Relaxed point defects in Zn3AlAsS3 (Pmn21)

Each is one defect in a periodic cell, named by the atoms that it adds and removes. Nearby atoms may have rearranged, and its site needn't be the most stable one. Unless it was free, the lattice is the bulk crystal's, which may come from another functional.

P in place of one S atom (Al8As8PS23Zn24, charge +1), relaxed in r2SCAN:
64
Lattice="7.7309 6.6465 -6.3531 7.7309 -6.6465 -6.3531 -7.7309 6.6465 -6.3531" pbc="T T T"
As 8.076 5.842 -18.129
Zn 3.914 5.579 -15.902
Al 7.787 5.611 -15.722
S 5.894 4.439 -15.159
S 9.65 4.438 -15.096
As 3.821 7.785 -15.052
Zn 1.917 4.833 -12.885
Zn 5.81 4.392 -12.769
Al 3.78 0.885 -12.676
Zn 7.632 1.101 -12.718
Al 11.485 1.108 -12.684
Zn 9.705 4.461 -12.723
Al 3.87 7.755 -12.679
Zn 2.045 11.056 -12.726
S 5.602 2.178 -11.944
S 9.634 2.221 -11.939
As -0.038 5.508 -11.858
As 7.736 5.451 -11.882
S 3.885 5.554 -11.937
S 1.967 8.85 -11.937
P 1.594 1.367 -11.796
Zn 1.829 2.052 -9.55
Zn 5.759 2.206 -9.564
Zn 9.628 2.208 -9.563
Zn -1.921 8.836 -9.568
Zn 3.916 -1.07 -9.528
Al 7.745 -1.079 -9.534
Zn -1.965 2.204 -9.51
Al 0.037 5.541 -9.475
Zn 3.84 5.54 -9.531
Al 7.754 5.532 -9.522
Zn -3.847 5.572 -9.541
Zn 1.912 8.85 -9.548
S 5.889 -2.216 -8.768
S 9.634 -2.198 -8.797
S 7.7 1.088 -8.763
S -1.854 4.437 -8.781
S 1.892 4.358 -8.807
S -0.005 7.724 -8.75
As 3.851 1.146 -8.676
S 9.622 4.444 -8.744
S 5.893 4.463 -8.742
As -3.854 7.783 -8.692
As 3.828 7.76 -8.704
S -0.087 1.09 -8.599
Zn 7.406 -5.222 -6.647
Zn 5.762 -2.161 -6.409
Zn 7.711 1.094 -6.376
Zn -1.796 4.384 -6.414
Zn 1.994 4.428 -6.417
Zn 5.909 4.668 -6.413
Zn 0.02 1.051 -6.255
Al 3.922 1.169 -6.307
S 5.578 -4.378 -5.565
S 3.89 -1.024 -5.564
S -1.982 2.186 -5.593
S 2.017 2.225 -5.562
S 5.833 2.367 -5.594
S -3.719 5.389 -5.559
As 0.083 5.526 -5.554
S 3.934 5.584 -5.578
Zn -2.024 2.227 -3.251
Zn 1.945 2.179 -3.183
S -0.065 1.099 -2.535

P in place of one S atom (Al20As20PS59Zn60, charge -1), relaxed in r2SCAN:
160
Lattice="15.4619 0 0 7.7309 -6.6465 -12.7062 7.7309 13.2931 -6.3531" pbc="T T T"
S 19.344 5.523 -18.29
S 27.053 5.549 -18.283
As 15.439 5.518 -18.235
As 23.197 5.521 -18.227
Zn 13.523 2.207 -15.902
Zn 17.401 2.211 -15.902
Zn 21.252 2.206 -15.902
Zn 25.131 2.202 -15.898
Al 15.456 5.564 -15.857
Zn 19.327 5.575 -15.91
Zn 27.057 5.561 -15.898
Al 23.193 5.56 -15.848
S 15.463 1.096 -15.107
S 23.189 1.1 -15.115
S 13.579 4.439 -15.109
S 17.336 4.443 -15.113
S 21.318 4.441 -15.11
S 25.069 4.441 -15.109
S 15.462 7.727 -15.08
S 23.186 7.742 -15.109
As 27.061 7.776 -15.051
As 11.599 1.129 -15.049
As 19.325 1.127 -15.047
As 19.303 7.777 -15.03
Al 19.329 -5.556 -12.668
Al 11.564 -5.55 -12.662
Zn 15.462 -5.55 -12.718
Zn 23.287 -5.528 -12.701
Zn 9.658 -2.273 -12.7
Zn 13.518 -2.206 -12.716
Zn 17.39 -2.198 -12.722
Zn 21.299 -2.214 -12.712
Al 11.6 1.093 -12.669
Zn 15.462 1.092 -12.718
Al 19.326 1.082 -12.668
Zn 23.183 1.111 -12.724
Zn 13.538 4.449 -12.729
Zn 17.387 4.446 -12.732
Zn 25.118 4.45 -12.727
Zn 21.264 4.452 -12.729
Al 11.596 7.735 -12.673
Zn 15.463 7.729 -12.716
Al 19.328 7.731 -12.662
Zn 23.184 7.744 -12.725
S 21.196 -4.453 -11.939
P 9.697 -4.426 -11.935
S 13.496 -4.448 -11.946
S 17.449 -4.438 -11.933
S 11.599 -1.069 -11.928
As 15.456 -1.126 -11.878
S 19.338 -1.101 -11.934
As 23.211 -1.093 -11.884
S 9.722 2.219 -11.934
S 13.478 2.216 -11.933
S 17.451 2.207 -11.934
S 21.192 2.22 -11.933
As 15.464 5.517 -11.863
S 19.325 5.546 -11.923
As 23.191 5.528 -11.873
S 11.597 5.553 -11.931
S 13.471 8.852 -11.93
S 17.45 8.853 -11.923
S 21.204 8.855 -11.927
S 25.181 8.851 -11.935
Zn 9.665 -4.45 -9.643
Zn 13.495 -4.467 -9.572
Zn 21.273 -4.466 -9.565
Zn 17.397 -4.449 -9.55
Zn 9.67 2.2 -9.551
Al 7.747 -1.092 -9.506
Zn 11.579 -1.092 -9.55
Al 15.453 -1.095 -9.498
Zn 19.336 -1.095 -9.548
Zn 13.524 2.199 -9.549
Zn 17.4 2.192 -9.549
Zn 21.255 2.199 -9.549
Zn 11.595 5.56 -9.546
Al 15.463 5.554 -9.487
Zn 19.325 5.556 -9.544
Al 23.193 5.56 -9.494
Zn 13.522 8.846 -9.547
Zn 17.4 8.848 -9.549
Zn 21.252 8.849 -9.545
Zn 9.67 8.857 -9.549
S 13.578 -2.217 -8.767
S 17.338 -2.207 -8.765
S 21.326 -2.216 -8.77
S 7.732 1.098 -8.756
S 15.461 1.089 -8.753
S 9.607 4.44 -8.757
S 13.582 4.439 -8.757
S 17.338 4.431 -8.756
S 21.316 4.44 -8.759
S 15.461 7.738 -8.75
S 23.194 7.742 -8.753
S 9.606 11.084 -8.755
S 13.589 11.079 -8.758
S 17.34 11.084 -8.755
S 21.311 11.083 -8.761
S 9.608 -2.204 -8.732
As 11.597 1.125 -8.696
As 19.329 1.12 -8.697
As 11.593 7.772 -8.694
As 19.325 7.769 -8.694
Zn 5.812 -2.206 -6.387
Zn 9.655 -2.199 -6.372
Zn 13.532 -2.204 -6.386
Zn 17.391 -2.204 -6.381
Zn 7.734 1.088 -6.373
Zn 15.472 1.08 -6.36
Zn 5.805 4.445 -6.374
Zn 9.655 4.445 -6.371
Zn 13.535 4.442 -6.373
Zn 17.384 4.436 -6.371
Zn 7.733 7.739 -6.365
Zn 15.462 7.731 -6.364
Zn 9.654 11.106 -6.359
Zn 13.537 11.089 -6.371
Zn 17.39 11.09 -6.371
Zn 21.259 11.084 -6.374
Al 11.599 1.087 -6.318
Al 19.328 1.082 -6.317
Al 11.594 7.729 -6.314
Al 19.324 7.723 -6.316
S 3.87 -1.106 -5.59
S 11.6 -1.095 -5.576
S 5.746 2.207 -5.591
S 9.722 2.206 -5.582
S 13.477 2.203 -5.585
S 17.455 2.201 -5.577
S 11.597 5.545 -5.576
S 19.325 5.542 -5.579
S 13.475 8.844 -5.582
S 17.451 8.848 -5.578
S 21.198 8.842 -5.581
S 9.719 8.851 -5.58
As 7.729 -1.124 -5.515
As 15.461 -1.138 -5.528
As 7.73 5.522 -5.517
As 15.46 5.517 -5.521
Zn 3.866 -1.093 -3.201
Zn 11.596 -1.088 -3.192
Zn 5.795 2.198 -3.202
Zn 9.671 2.2 -3.195
Zn 13.526 2.194 -3.193
Zn 17.405 2.189 -3.168
Zn 3.854 5.559 -3.187
Zn 11.601 5.557 -3.187
Al 7.732 -1.09 -3.138
Al 15.46 -1.092 -3.149
Al 7.726 5.558 -3.137
Al 15.466 5.556 -3.141
As 3.885 1.109 -2.352
S 7.737 1.092 -2.403
S 15.45 1.078 -2.421
S 5.852 4.439 -2.405
S 9.607 4.44 -2.404
S 13.587 4.436 -2.403
S 17.338 4.448 -2.421
As 11.595 1.125 -2.342
